Relaxed point defects in CaSc2TeO7 (Cmcm)

Each is one defect in a periodic cell, named by the atoms that it adds and removes. Nearby atoms may have rearranged, and its site needn't be the most stable one. Unless it was free, the lattice is the bulk crystal's, which may come from another functional.

One interstitial Ar atom (ArCa6O42Sc12Te6), loosely relaxed in r2SCAN:
67
Lattice="3.5815 -5.0426 -7.3226 3.5815 5.0426 -7.3226 7.1631 0 7.3226" pbc="T T T"
Ar 8.465 -0.114 -12.803
Ca 6.988 -0.081 -10.749
O 7.194 1.495 -9.164
Sc 5.344 2.427 -9.18
Sc 5.463 -2.691 -9.126
O 7.168 -1.63 -9.148
O 10.829 0.682 -9.128
O 4.95 -1.27 -7.568
O 9.384 -1.274 -7.568
O 5.878 3.793 -7.628
Ca 7.212 0.013 -7.323
Te 10.751 -0.005 -7.33
O 5.95 -3.628 -7.166
O 4.977 1.285 -7.221
O 9.407 1.299 -7.101
O 3.463 3.018 -5.552
O 3.589 -3.143 -5.476
Sc 9.038 -2.413 -5.506
Sc 5.334 -2.27 -5.505
O 7.224 -1.449 -5.509
O 10.748 -0.693 -5.506
O 3.654 -0.484 -5.516
O 7.174 1.602 -5.523
Sc 5.397 2.464 -5.546
Sc 8.885 2.675 -5.52
O 4.98 1.304 -3.851
O 9.395 1.29 -3.937
O 12.13 1.253 -3.909
O 8.625 -3.725 -3.836
O 5.971 -3.604 -3.829
O 2.163 1.263 -3.835
Te 3.583 0.028 -3.676
Ca 7.189 0.002 -3.674
Te 10.738 -0.011 -3.684
Te 7.251 -5.002 -3.635
O 2.243 -1.295 -3.475
O 4.963 -1.255 -3.459
O 9.379 -1.288 -3.446
O 12.085 -1.309 -3.412
O 5.879 3.823 -3.351
O 8.577 3.762 -3.41
Sc 5.496 -2.629 -1.877
O 10.715 0.632 -1.87
O 3.617 0.655 -1.861
O 7.18 1.489 -1.873
Sc 9.023 2.349 -1.867
O 10.762 3.389 -1.873
O 10.746 -3.573 -1.824
Sc 8.898 -2.629 -1.845
O 7.197 -1.596 -1.839
Sc 5.339 2.404 -1.845
O 4.994 -1.277 -0.287
O 8.507 3.726 -0.275
O 9.4 -1.316 -0.22
Ca 10.572 4.926 -0.241
Te 3.667 0.035 -0.039
Ca 7.168 -0.014 -0.035
Te 10.734 0.01 -0.039
O 9.319 1.247 0.133
O 5.031 1.325 0.14
O 8.562 -3.805 0.276
Sc 8.998 -2.382 1.823
O 7.136 -1.488 1.81
O 3.858 -0.545 1.821
O 7.104 1.512 1.807
Sc 8.782 2.564 1.816
Ca 7.17 -0.008 3.622

One interstitial Ar atom (ArCa6O42Sc12Te6, charge +2), loosely relaxed in r2SCAN:
67
Lattice="3.5815 -5.0426 -7.3226 3.5815 5.0426 -7.3226 7.1631 0 7.3226" pbc="T T T"
Ca 7.12 -0.092 -10.971
O 7.162 1.493 -9.256
Sc 5.437 -2.72 -9.158
O 7.153 -1.685 -9.17
O 10.678 0.59 -9.176
Sc 5.29 2.369 -9.169
Ca 7.153 -0.018 -7.631
O 5.792 3.711 -7.557
O 4.938 -1.379 -7.493
O 9.37 -1.368 -7.488
Te 3.589 -0.049 -7.324
Te 10.723 -0.043 -7.332
O 5.784 -3.806 -7.083
O 4.96 1.242 -7.103
O 9.357 1.247 -7.092
O 3.389 -3.658 -5.52
Sc 4.877 -2.603 -5.519
Sc 9.448 -2.6 -5.492
Ar 7.16 -1.909 -5.452
O 3.492 -0.74 -5.492
O 10.833 -0.739 -5.5
O 7.161 0.376 -5.495
O 7.161 1.811 -5.503
Sc 5.34 2.659 -5.498
Sc 8.982 2.661 -5.49
O 3.568 3.54 -5.509
O 5.772 -3.816 -3.954
O 8.543 -3.812 -3.906
O 4.966 1.243 -3.896
O 9.362 1.241 -3.888
O 2.271 1.279 -3.864
O 12.059 1.269 -3.897
Te 10.734 -0.05 -3.667
Te 3.598 -0.044 -3.659
Te 7.152 4.985 -3.678
O 4.947 -1.371 -3.501
O 9.387 -1.379 -3.501
O 2.215 -1.313 -3.412
O 12.107 -1.331 -3.411
Ca 7.168 -0.006 -3.354
O 5.778 3.702 -3.437
O 8.527 3.706 -3.434
O 10.743 -3.598 -1.833
Sc 5.449 -2.692 -1.847
Sc 8.887 -2.715 -1.836
O 7.168 -1.684 -1.824
O 3.637 0.589 -1.814
O 10.743 0.573 -1.834
Sc 5.289 2.348 -1.821
Sc 9.034 2.37 -1.823
O 10.743 3.375 -1.835
O 7.16 1.497 -1.727
O 9.379 -1.33 -0.257
O 8.523 3.733 -0.262
O 4.963 -1.334 -0.233
Ca 10.704 4.943 -0.083
Te 3.588 -0.056 0.011
Ca 7.204 -0.095 -0.018
O 8.47 -3.762 0.191
O 9.426 1.27 0.228
O 4.961 1.236 0.286
Sc 8.922 -2.438 1.822
O 7.174 -1.504 1.841
O 3.58 -0.724 1.827
O 7.353 1.385 1.847
Sc 8.982 2.607 1.834
Ca 7.197 -0.096 3.735

One interstitial Ar atom (ArCa6O42Sc12Te6, charge +4), loosely relaxed in r2SCAN:
67
Lattice="3.5815 -5.0426 -7.3226 3.5815 5.0426 -7.3226 7.1631 0 7.3226" pbc="T T T"
Ca 7.082 -0.069 -10.987
Sc 5.435 -2.735 -9.172
O 7.164 -1.688 -9.226
O 10.651 0.592 -9.171
O 7.153 1.487 -9.241
Sc 5.293 2.349 -9.176
Ca 7.145 -0.077 -7.67
O 5.792 3.699 -7.551
O 4.968 -1.373 -7.51
O 9.342 -1.37 -7.503
Te 3.599 -0.057 -7.327
Te 10.707 -0.058 -7.333
O 5.791 -3.803 -7.102
O 4.976 1.236 -7.082
O 9.339 1.232 -7.058
O 3.386 -3.678 -5.536
Sc 4.881 -2.627 -5.536
Sc 9.437 -2.614 -5.492
Ar 7.154 -1.816 -5.471
O 3.529 -0.765 -5.492
O 10.801 -0.761 -5.501
O 7.186 0.56 -5.498
O 7.16 1.885 -5.496
Sc 5.262 2.702 -5.502
Sc 9.06 2.705 -5.48
O 3.538 3.558 -5.514
O 5.769 -3.813 -3.954
O 8.535 -3.804 -3.891
O 4.991 1.223 -3.923
O 9.352 1.241 -3.902
O 2.284 1.262 -3.861
O 12.054 1.258 -3.899
Te 3.615 -0.065 -3.656
Te 10.722 -0.062 -3.665
Te 7.149 4.988 -3.677
O 4.979 -1.377 -3.485
O 9.353 -1.37 -3.488
O 2.23 -1.336 -3.413
O 12.093 -1.349 -3.42
O 5.782 3.684 -3.449
O 8.526 3.701 -3.431
Ca 7.176 -0.061 -3.318
O 10.744 -3.582 -1.834
Sc 5.437 -2.714 -1.834
Sc 8.884 -2.724 -1.83
O 7.164 -1.686 -1.782
O 3.665 0.589 -1.818
O 10.747 0.587 -1.834
Sc 5.3 2.319 -1.825
Sc 9.033 2.355 -1.814
O 10.745 3.395 -1.829
O 7.173 1.497 -1.735
O 8.508 3.714 -0.26
O 4.968 -1.348 -0.211
O 9.394 -1.348 -0.25
Ca 10.677 4.96 -0.079
Te 3.596 -0.058 0.012
Ca 7.227 -0.078 -0.005
O 8.456 -3.773 0.188
O 9.433 1.262 0.229
O 4.96 1.242 0.284
Sc 8.951 -2.448 1.821
O 3.574 -0.711 1.829
Sc 8.946 2.594 1.84
O 7.201 -1.483 1.85
O 7.345 1.373 1.855
Ca 7.219 -0.077 3.732

One interstitial Ar atom (ArCa6O42Sc12Te6, charge -2), loosely relaxed in r2SCAN:
67
Lattice="3.5815 -5.0426 -7.3226 3.5815 5.0426 -7.3226 7.1631 0 7.3226" pbc="T T T"
Ca 7.165 -0.056 -10.984
Sc 5.347 -2.653 -9.668
O 7.203 -1.838 -9.639
Sc 5.317 2.464 -9.203
O 10.955 0.563 -9.099
O 7.189 1.483 -9.135
O 4.406 -0.915 -8.941
O 9.306 -1.162 -7.626
Ar 6.146 -1.897 -7.417
O 5.932 3.541 -7.419
Te 10.74 0.029 -7.25
Ca 7.351 0.371 -7.185
Ca 3.65 5.015 -7.217
O 5.029 1.058 -7.075
O 9.446 1.416 -7.141
O 5.748 -4.18 -6.511
O 3.912 -1.102 -5.943
Sc 9.022 -2.319 -5.472
O 10.431 -0.518 -5.463
O 3.636 3.392 -5.505
O 7.25 1.685 -5.449
Sc 5.432 2.512 -5.37
Sc 8.99 2.688 -5.403
O 3.577 -3.554 -5.326
O 7.195 -1.488 -5.217
Sc 5.31 -2.518 -5.132
O 12.162 -1.243 -3.875
O 9.392 1.297 -3.893
O 8.6 -3.707 -3.828
Te 3.594 0.028 -3.778
O 5.862 -3.809 -3.67
O 12.118 1.293 -3.748
O 2.191 -1.391 -3.553
O 5.251 1.294 -3.624
Ca 7.247 0.044 -3.54
Te 10.766 0.016 -3.502
O 5.945 3.751 -3.52
O 4.924 -1.378 -3.371
O 8.656 3.767 -3.366
O 9.435 -1.295 -3.324
Sc 5.365 2.402 -1.876
Sc 8.906 -2.694 -1.779
Sc 5.473 -2.607 -1.815
O 7.196 -1.644 -1.839
O 3.199 0.499 -1.821
O 10.459 1.033 -1.785
Sc 9.042 2.515 -1.754
O 10.759 -3.589 -1.741
O 7.274 1.551 -1.714
O 10.816 3.567 -1.719
O 9.26 -1.275 -0.271
O 5.028 -1.201 -0.305
Te 10.704 -0.045 -0.148
O 8.503 3.747 -0.088
Te 3.574 -0.055 0.018
Ca 7.177 -0.009 0.014
O 4.806 1.404 0.083
O 8.555 -3.776 0.336
O 9.405 1.177 0.406
O 7.057 1.642 1.682
Sc 9.133 -2.382 1.849
O 7.23 -1.494 1.849
Sc 8.842 2.583 1.776
O 4.03 -0.586 1.863
O 9.04 1.28 3.367
Te 3.709 -0.004 3.675
Ca 7.196 -0.049 3.708

One interstitial Ar atom (ArCa6O42Sc12Te6, charge -1, atomic moments summing to 0.9 μB), loosely relaxed in r2SCAN:
67
Lattice="3.5815 -5.0426 -7.3226 3.5815 5.0426 -7.3226 7.1631 0 7.3226" pbc="T T T"
Ca 7.171 -0.02 -11.025
Sc 5.405 -2.614 -9.786
O 7.165 -1.711 -9.498
O 10.957 0.572 -9.09
O 7.212 1.505 -9.124
Sc 5.273 2.386 -9.119
O 9.323 -1.188 -7.652
O 5.93 3.621 -7.483
Ar 5.779 -1.873 -7.389
Te 10.743 0.006 -7.252
Ca 7.343 0.262 -7.212
O 5.079 1.22 -7.164
O 9.435 1.388 -7.129
O 5.789 -4.156 -6.45
O 3.671 3.443 -5.585
O 10.388 -0.528 -5.476
Sc 5.468 2.573 -5.505
O 3.618 -3.42 -5.379
Sc 9.04 -2.352 -5.429
O 3.777 -0.724 -5.433
O 7.227 1.609 -5.437
Sc 8.969 2.633 -5.381
O 7.174 -1.499 -5.279
Sc 5.341 -2.488 -5.041
O 2.238 1.172 -4.082
O 12.215 -1.293 -4.029
O 8.561 -3.754 -3.856
O 9.4 1.264 -3.887
O 4.975 1.235 -3.796
O 12.144 1.269 -3.783
O 5.831 -3.829 -3.626
Te 3.607 -0.063 -3.642
Ca 7.261 0.029 -3.568
Te 7.257 4.995 -3.618
Te 10.795 -0.034 -3.521
O 5.899 3.702 -3.492
O 2.228 -1.341 -3.439
O 9.411 -1.324 -3.376
O 8.636 3.742 -3.36
O 4.975 -1.31 -3.249
O 11.536 -0.919 -1.876
O 10.849 -3.584 -1.846
Sc 8.946 -2.683 -1.789
O 7.24 -1.654 -1.801
O 3.345 0.611 -1.786
O 10.498 1.061 -1.827
O 7.174 1.535 -1.784
Sc 5.297 2.397 -1.843
Sc 9.027 2.47 -1.773
Sc 5.503 -2.649 -1.718
O 10.793 3.562 -1.731
O 5.044 -1.194 -0.259
Te 10.715 -0.004 -0.185
O 9.336 -1.401 -0.14
O 8.491 3.717 -0.114
Ca 7.18 -0.015 0.025
Ca 0.102 0.016 0.054
Te 3.605 -0.032 0.079
O 9.308 1.192 0.225
O 4.841 1.412 0.166
O 8.569 -3.823 0.361
Sc 8.923 2.57 1.657
O 7.132 1.626 1.804
Sc 9.083 -2.385 1.87
O 7.208 -1.504 1.876
O 3.93 -0.696 1.893
Ca 7.183 -0.058 3.692

One interstitial Ar atom (ArCa6O42Sc12Te6, charge +1, atomic moments summing to 0.9 μB), loosely relaxed in r2SCAN:
67
Lattice="3.5815 -5.0426 -7.3226 3.5815 5.0426 -7.3226 7.1631 0 7.3226" pbc="T T T"
Ar 7.947 0.026 -12.774
Ca 7.024 -0.107 -10.498
Sc 5.35 2.422 -9.193
Sc 5.453 -2.709 -9.097
O 10.836 0.68 -9.147
O 7.217 1.545 -9.096
O 7.168 -1.677 -9.024
O 4.973 -1.281 -7.56
O 9.41 -1.284 -7.564
O 5.784 3.81 -7.62
Te 3.616 0.018 -7.359
Ca 7.249 0.042 -7.273
Te 10.782 -0.016 -7.34
O 5.036 1.279 -7.229
O 5.88 -3.669 -7.095
O 9.451 1.299 -7.089
O 3.554 2.934 -5.813
Sc 9.065 -2.416 -5.511
Sc 5.466 -2.228 -5.501
O 7.288 -1.413 -5.485
O 10.804 -0.709 -5.513
O 3.716 -0.443 -5.511
O 7.199 1.565 -5.503
Sc 5.515 2.552 -5.541
Sc 8.882 2.654 -5.512
O 3.624 -2.904 -5.383
O 8.583 -3.775 -3.923
O 5.916 -3.625 -3.858
O 12.18 1.239 -3.931
O 2.206 1.305 -3.853
O 9.426 1.263 -3.948
O 4.975 1.363 -3.837
Te 7.185 -5.017 -3.657
Te 3.61 0.049 -3.671
Te 10.785 -0.027 -3.691
Ca 7.21 0.007 -3.644
O 2.253 -1.259 -3.482
O 8.501 3.725 -3.461
O 9.432 -1.315 -3.448
O 12.152 -1.32 -3.43
O 5.01 -1.208 -3.434
O 5.771 3.843 -3.357
O 10.75 3.339 -2.015
O 10.748 -3.583 -1.873
Sc 5.506 -2.594 -1.864
O 10.766 0.616 -1.881
O 7.17 1.478 -1.86
Sc 9.016 2.313 -1.901
Sc 8.919 -2.614 -1.837
O 7.214 -1.593 -1.822
O 3.596 0.652 -1.832
Sc 5.332 2.377 -1.823
Ca 10.596 4.814 -0.431
O 8.525 3.711 -0.316
O 4.944 -1.293 -0.23
O 9.423 -1.307 -0.209
Te 3.601 0.019 -0.009
Ca 7.169 -0.01 -0.043
O 9.352 1.252 0.121
O 4.985 1.282 0.218
O 8.615 -3.826 0.276
Sc 8.918 -2.371 1.809
O 7.125 -1.473 1.801
O 3.564 -0.655 1.823
O 7.153 1.524 1.781
Sc 8.795 2.561 1.822
Ca 7.168 0.011 3.579

One interstitial Ar atom (ArCa6O42Sc12Te6, charge +3, atomic moments summing to 0.9 μB), loosely relaxed in r2SCAN:
67
Lattice="3.5815 -5.0426 -7.3226 3.5815 5.0426 -7.3226 7.1631 0 7.3226" pbc="T T T"
Ca 7.098 -0.076 -10.98
O 7.158 1.485 -9.255
Sc 5.433 -2.727 -9.169
O 7.156 -1.702 -9.212
O 10.646 0.581 -9.169
Sc 5.29 2.373 -9.176
Ca 7.148 -0.073 -7.704
O 4.965 -1.372 -7.5
O 9.343 -1.371 -7.492
O 5.789 3.707 -7.548
Te 3.602 -0.057 -7.327
Te 10.705 -0.056 -7.325
O 5.793 -3.802 -7.095
O 4.985 1.227 -7.065
O 9.326 1.222 -7.042
O 3.387 -3.67 -5.531
Sc 4.887 -2.628 -5.525
Sc 9.437 -2.625 -5.476
Ar 7.162 -1.828 -5.485
O 3.519 -0.762 -5.494
O 10.804 -0.762 -5.497
O 7.172 0.546 -5.494
O 7.16 1.861 -5.498
Sc 5.268 2.728 -5.504
Sc 9.052 2.728 -5.482
O 3.547 3.557 -5.516
O 5.776 -3.809 -3.962
O 8.531 -3.803 -3.897
O 4.995 1.219 -3.949
O 9.337 1.23 -3.923
O 2.293 1.273 -3.865
O 12.044 1.268 -3.905
Te 3.617 -0.061 -3.661
Te 10.719 -0.055 -3.666
Te 7.146 4.984 -3.683
O 4.979 -1.374 -3.499
O 9.357 -1.37 -3.491
O 5.769 3.698 -3.457
O 2.228 -1.323 -3.42
O 12.094 -1.338 -3.424
O 8.53 3.707 -3.441
Ca 7.173 -0.07 -3.283
O 10.743 -3.592 -1.834
Sc 5.442 -2.703 -1.838
Sc 8.888 -2.726 -1.823
O 7.165 -1.703 -1.779
O 3.674 0.582 -1.822
O 10.743 0.581 -1.835
Sc 5.295 2.338 -1.83
Sc 9.034 2.371 -1.817
O 10.742 3.372 -1.833
O 7.163 1.487 -1.731
O 8.509 3.721 -0.252
O 4.973 -1.345 -0.208
O 9.39 -1.338 -0.243
Ca 10.688 4.953 -0.096
Te 3.593 -0.061 0.011
Ca 7.225 -0.08 -0.01
O 8.45 -3.77 0.193
O 9.442 1.268 0.238
O 4.962 1.234 0.295
Sc 8.949 -2.448 1.815
O 7.193 -1.487 1.849
O 3.579 -0.724 1.826
Sc 8.953 2.599 1.837
O 7.353 1.373 1.86
Ca 7.216 -0.09 3.75
